Relaxed structures: amorphous Co74Si16Ta10

A learned potential made each cell by melting and quenching, and DFT then relaxed it at 0 K.

A cell of the glass, with its volume free (Co74Si16Ta10), relaxed in r2SCAN:
100
Lattice="10.5117 0 0 0 10.5117 0 0 0 10.5117" pbc="T T T"
Co 4.785 6.616 0.029
Si 6.891 0.391 0.092
Si 1.826 2.896 0.23
Co 9.951 2.932 0.383
Co 5.849 8.74 0.43
Co 7.614 2.615 0.483
Co 3.66 4.209 0.554
Si 9.957 9.444 0.64
Co 6.004 4.676 0.737
Co 0.93 0.804 0.941
Co 2.47 6.578 0.947
Co 9.143 7.243 0.911
Si 8.279 4.965 1.091
Co 0.286 5.003 1.168
Co 4.519 0.043 1.253
Co 1.736 9.153 1.502
Co 7.853 9.25 1.629
Co 3.4 2.026 1.765
Si 5.755 2.734 1.94
Si 4.355 5.725 2.143
Ta 6.598 7.007 2.131
Co 3.936 8.12 2.179
Co 6.71 0.745 2.275
Ta 9.141 1.022 2.287
Si 0.645 6.95 2.337
Co 0.83 2.709 2.357
Co 2.413 4.353 2.455
Co 9.163 3.586 2.797
Co 9.919 8.777 2.854
Co 6.894 4.618 3.095
Co 9.067 6.141 3.077
Co 5.686 9.324 3.149
Co 3.165 10.281 3.197
Co 4.566 3.78 3.482
Co 2.597 6.498 3.533
Co 0.864 0.446 3.596
Co 4.903 1.289 3.734
Co 0.579 4.994 3.722
Co 1.528 8.581 3.804
Co 2.608 2.3 3.943
Co 7.105 2.462 3.92
Co 7.917 8.378 3.919
Co 4.903 6.236 4.295
Si 0.449 2.816 4.607
Si 7.366 6.279 4.631
Co 7.312 10.452 4.632
Co 3.739 8.407 4.659
Co 9.057 1.66 4.802
Co 8.886 4.431 5.003
Co 2.919 4.61 4.981
Co 9.708 9.764 4.997
Co 2.956 0.53 5.444
Co 6.068 4.291 5.362
Ta 10.094 7.093 5.407
Si 5.073 10.196 5.387
Co 4.249 2.667 5.571
Co 5.998 8.023 5.55
Co 1.506 9.239 5.901
Co 6.389 1.626 5.994
Co 0.733 4.725 5.992
Co 2.379 6.903 5.96
Co 0.584 0.821 6.189
Co 8.094 8.484 6.517
Co 2.057 2.668 6.552
Co 10.039 2.832 6.731
Co 4.758 5.822 6.684
Co 7.693 3.325 6.777
Co 7.315 6.01 6.793
Ta 8.654 0.587 7.125
Co 3.955 8.983 7.111
Co 6.364 9.988 7.21
Si 2.642 4.881 7.296
Si 9.328 5.008 7.345
Co 4.427 1.123 7.541
Si 5.377 3.229 7.499
Co 10.149 9.058 7.585
Si 2.432 0.14 7.759
Co 0.648 6.358 7.773
Si 1.792 8.286 7.879
Ta 5.847 7.601 8.32
Co 8.763 7.124 8.374
Co 3.263 6.798 8.496
Co 6.877 1.569 8.572
Co 0.653 4.022 8.645
Co 2.99 2.996 8.682
Ta 0.586 1.587 8.775
Co 8.918 2.862 8.797
Co 4.604 4.854 8.913
Ta 7.071 4.576 9.006
Co 7.821 9.229 9.171
Co 5.222 10.192 9.199
Co 1.004 9.76 9.534
Si 2.224 5.204 9.703
Co 9.47 5.289 9.67
Co 9.089 0.693 9.979
Co 2.927 0.81 10.024
Ta 4.98 2.316 10.035
Ta 0.582 7.339 10.034
Ta 3.365 8.771 10.016
Co 7.248 6.741 10.228

A cell of the glass, with its volume free (Co74Si16Ta10), relaxed in r2SCAN:
100
Lattice="10.5027 0 0 0 10.5027 0 0 0 10.5027" pbc="T T T"
Si 0.71 7.331 0.041
Co 1.238 2.549 0.286
Co 4.027 3.507 0.312
Co 9.767 1.202 0.441
Co 8.971 3.425 0.392
Co 2.987 7.837 0.416
Co 7.481 10.463 0.567
Co 7.775 5.42 0.678
Co 9.777 9.307 0.794
Co 0.18 4.893 0.978
Co 5.676 7.183 1.122
Co 5.428 1.5 1.267
Si 3.898 5.66 1.435
Co 3.275 10.132 1.532
Si 2.9 1.806 1.648
Co 5.938 4.455 1.718
Co 1.759 6.394 1.908
Co 1.341 8.704 1.91
Co 0.844 0.526 2.026
Co 7.53 2.676 2.147
Co 2.165 3.965 2.103
Co 9.719 6.956 2.056
Co 7.899 8.605 2.246
Co 5.814 9.729 2.242
Co 10.406 2.756 2.367
Co 8.58 0.624 2.493
Si 8.869 4.517 2.636
Co 7.443 6.285 2.882
Ta 3.766 8.129 2.88
Co 9.936 9.278 3.164
Co 4.182 0.857 3.33
Co 0.483 4.983 3.345
Ta 4.315 3.36 3.361
Co 5.191 5.896 3.434
Si 6.427 1.172 3.539
Co 1.955 1.972 3.821
Co 2.843 5.75 3.88
Si 6.318 8.025 3.916
Co 2.087 9.987 3.906
Co 6.824 4.023 4.028
Si 10.218 1.082 4.069
Ta 0.967 7.539 4.165
Co 7.805 9.87 4.396
Co 8.999 5.56 4.746
Co 8.659 7.757 4.775
Co 5.065 9.776 4.8
Co 8.127 1.969 4.972
Co 10.321 3.274 4.967
Si 2.213 3.859 5.012
Co 4.418 7.41 5.191
Co 5.504 2.162 5.402
Co 6.632 6.089 5.352
Co 10.387 9.642 5.356
Si 3.52 0.783 5.483
Co 4.456 4.798 5.487
Co 0.727 5.48 5.529
Co 2.268 9.04 6.028
Si 6.826 0.308 6.114
Si 7.867 4.077 6.14
Ta 1.176 1.433 6.229
Co 6.298 8.498 6.401
Ta 2.638 6.461 6.554
Co 0.081 7.537 6.628
Co 3.578 2.756 6.661
Si 9.165 0.715 6.765
Co 8.65 9.04 6.882
Co 9.496 2.864 7.15
Co 1.3 3.822 7.182
Co 5.86 4.239 7.211
Co 9.759 5.222 7.244
Co 5.103 6.368 7.207
Co 7.042 2.191 7.405
Si 4.162 8.664 7.429
Co 5.029 0.367 7.467
Ta 7.776 6.664 7.573
Co 0.428 9.812 7.627
Co 2.711 0.216 7.875
Co 3.491 4.617 8.179
Co 1.973 8.292 8.427
Si 6.961 9.525 8.389
Co 1.11 5.998 8.496
Co 4.94 2.647 8.604
Co 0.313 1.474 8.667
Co 7.974 4.267 8.681
Si 2.419 2.521 8.752
Co 9.935 8.022 8.813
Co 5.873 7.675 8.932
Co 3.641 6.833 9.084
Si 8.515 2.011 9.154
Co 0.097 3.837 9.183
Co 9.015 10.193 9.178
Co 6.324 0.936 9.423
Ta 5.664 5.257 9.63
Co 9.452 5.837 9.678
Co 3.738 1.189 10.039
Ta 1.578 10.199 10.162
Co 2.231 5.027 10.3
Ta 4.865 9.453 10.283
Co 6.645 3.055 10.375
Ta 7.854 7.833 10.374

A cell of the glass, with its volume free (Co74Si16Ta10), relaxed in r2SCAN:
100
Lattice="10.5049 0 0 0 10.5049 0 0 0 10.5049" pbc="T T T"
Co 10.052 1.724 0.019
Co 5.651 9.881 0.013
Si 1.752 0.625 0.19
Si 6.579 1.548 0.194
Co 8.251 5.882 0.283
Co 6.002 7.553 0.354
Co 3.091 7.8 0.42
Co 8.115 3.192 0.474
Si 3.922 3.936 0.489
Co 6.162 5.039 0.545
Co 9.941 9.813 0.502
Co 2.172 5.384 0.696
Co 1.639 3.006 0.835
Co 3.612 10.05 1.321
Co 1.372 9.119 1.545
Co 5.643 3.03 1.611
Co 7.671 9.296 1.621
Co 8.502 0.986 1.668
Co 9.775 5.514 1.956
Ta 4.409 6.321 1.965
Co 5.813 0.636 2.126
Co 3.291 1.762 2.052
Co 9.931 3.047 2.118
Co 9.581 7.802 2.109
Co 0.702 0.96 2.233
Co 7.742 4.563 2.337
Co 7.291 6.904 2.286
Si 1.675 6.958 2.272
Si 5.465 8.871 2.282
Co 3.44 4.068 2.658
Co 1.173 4.702 2.801
Co 3.384 8.345 3.141
Co 9.691 9.852 3.121
Co 7.453 2.482 3.215
Si 2.654 0.068 3.45
Co 5.708 4.703 3.394
Si 9.608 1.513 3.947
Ta 4.926 2.094 3.911
Co 0.919 8.591 3.89
Ta 1.683 2.631 3.984
Co 0.07 6.473 4.013
Ta 7.316 10.499 4.005
Co 2.876 5.991 4.179
Co 6.217 7.793 4.222
Co 7.806 5.92 4.416
Co 4.854 9.967 4.436
Ta 9.443 4.07 4.484
Co 8.812 8.156 4.739
Co 0.878 0.366 4.891
Co 3.768 3.946 5.031
Si 4.094 7.656 5.295
Co 6.529 3.648 5.385
Co 1.225 4.729 5.396
Co 5.491 5.785 5.351
Co 2.643 9.344 5.385
Co 3.293 1.242 5.632
Co 8.253 2.095 5.763
Si 1.563 7.098 5.77
Co 9.218 10.367 5.754
Co 5.982 1.12 6.012
Co 6.837 9.141 6.081
Co 9.723 6.394 6.155
Co 0.06 2.308 6.289
Co 0.522 8.984 6.452
Co 7.422 6.858 6.565
Si 4.747 2.99 6.842
Co 2.236 3.081 6.762
Co 8.433 4.422 6.78
Ta 3.358 5.49 6.967
Ta 4.541 9.846 7.006
Si 1.839 0.221 7.261
Co 5.202 7.275 7.274
Si 7.713 0.396 7.434
Co 5.972 4.933 7.561
Co 2.766 8.17 7.581
Co 6.931 2.65 7.656
Ta 0.369 4.544 7.844
Ta 9.025 8.559 7.809
Co 0.692 7.045 7.918
Co 10.123 0.337 8.209
Co 3.499 1.716 8.168
Co 9.191 2.526 8.425
Co 9.037 6.16 8.546
Co 6.623 8.955 8.507
Co 5.704 0.834 8.667
Co 1.155 2.16 8.806
Si 6.791 6.662 8.913
Co 2.729 3.898 9.067
Si 7.805 4.322 9.059
Co 1.082 9.23 9.145
Si 2.318 6.296 9.179
Si 4.518 8.19 9.188
Co 5.45 3.325 9.362
Co 3.297 10.062 9.351
Co 4.498 5.85 9.572
Co 8.099 0.138 9.716
Co 8.333 8.15 10.2
Co 4.095 1.578 10.423
Co 10.324 4.25 10.356
Ta 0.147 7.116 10.367

A cell of the glass, with its volume free (Co74Si16Ta10), relaxed in r2SCAN:
100
Lattice="10.5204 0 0 0 10.5204 0 0 0 10.5204" pbc="T T T"
Ta 3.295 1.436 0.047
Co 0.484 8.763 0.341
Co 9.638 0.262 0.429
Co 6.703 3.307 0.361
Si 5.83 5.86 0.37
Co 9.999 6.551 0.401
Si 0.686 2.115 0.486
Ta 6.668 9.165 0.54
Co 8.885 2.714 0.645
Co 1.971 4.051 0.577
Co 4.522 3.532 0.745
Co 3.658 5.865 0.818
Co 5.684 1.205 1.175
Co 2.683 8.018 1.226
Co 4.207 9.705 1.152
Co 1.662 0.024 1.383
Co 7.58 6.756 1.355
Co 10.28 4.305 1.639
Co 7.885 0.627 1.798
Co 1.319 6.038 1.815
Co 8.988 8.618 1.781
Co 5.066 7.554 1.905
Si 7.939 4.636 2.11
Co 2.271 2.331 2.205
Si 3.294 4.42 2.488
Co 5.576 5.106 2.603
Co 10.209 2.043 2.702
Co 7.16 2.63 2.658
Co 0.837 8.313 2.651
Si 10.094 10.253 2.744
Co 9.607 6.488 2.799
Co 3.882 0.676 2.923
Co 4.826 2.744 3.049
Si 7.115 8.055 3.087
Co 3.1 6.613 3.285
Si 3.045 9.043 3.316
Co 1.298 4.232 3.622
Co 5.322 9.401 3.634
Co 1.545 0.586 3.762
Co 7.8 10.102 3.82
Co 9.346 4.197 3.878
Co 7.536 5.979 3.951
Co 0.846 6.599 4.236
Si 8.439 2.01 4.382
Co 9.526 8.437 4.441
Co 6.024 1.106 4.519
Co 2.901 2.263 4.474
Co 3.922 4.512 4.644
Ta 5.253 6.713 4.674
Ta 6.454 3.866 4.761
Co 9.891 0.389 4.906
Co 1.272 9.156 4.92
Co 0.286 2.627 5.134
Co 3.714 0.173 5.423
Co 7.278 7.855 5.426
Co 9.189 6.344 5.469
Co 3.498 8.261 5.467
Si 2.572 6.058 5.714
Co 0.422 4.915 5.798
Si 5.691 9.416 5.884
Co 4.61 2.486 6.064
Co 8.681 3.97 6.174
Co 7.939 9.948 6.234
Co 1.499 1.019 6.346
Si 2.297 3.446 6.276
Co 0.709 7.348 6.52
Si 10.293 9.633 6.723
Co 7.199 5.687 6.789
Ta 8.826 1.572 6.945
Ta 4.552 4.93 7.047
Co 5.922 0.792 7.222
Co 2.091 9.394 7.176
Si 6.558 3.063 7.299
Co 5.531 7.3 7.293
Co 8.646 7.958 7.343
Si 0.104 3.388 7.514
Co 3.041 7.276 7.706
Co 4.322 9.292 7.686
Si 3.465 0.953 7.786
Co 1.82 5.06 7.847
Ta 9.656 5.873 8.184
Co 6.759 9.198 8.378
Co 8.276 3.678 8.631
Co 0.375 8.232 8.619
Co 9.028 10.106 8.604
Co 1.967 2.602 8.652
Co 4.832 2.547 8.827
Co 6.04 4.669 9.015
Ta 0.999 0.224 9.051
Co 9.861 1.959 9.137
Co 7.095 6.846 9.104
Si 3.451 4.358 9.393
Ta 7.298 1.233 9.506
Co 5.045 10.469 9.517
Co 2.813 9.164 9.623
Co 4.714 7.694 9.749
Co 0.063 4.215 9.75
Ta 1.859 6.573 9.817
Co 8.78 8.208 9.901
Co 8.308 5.106 10.361
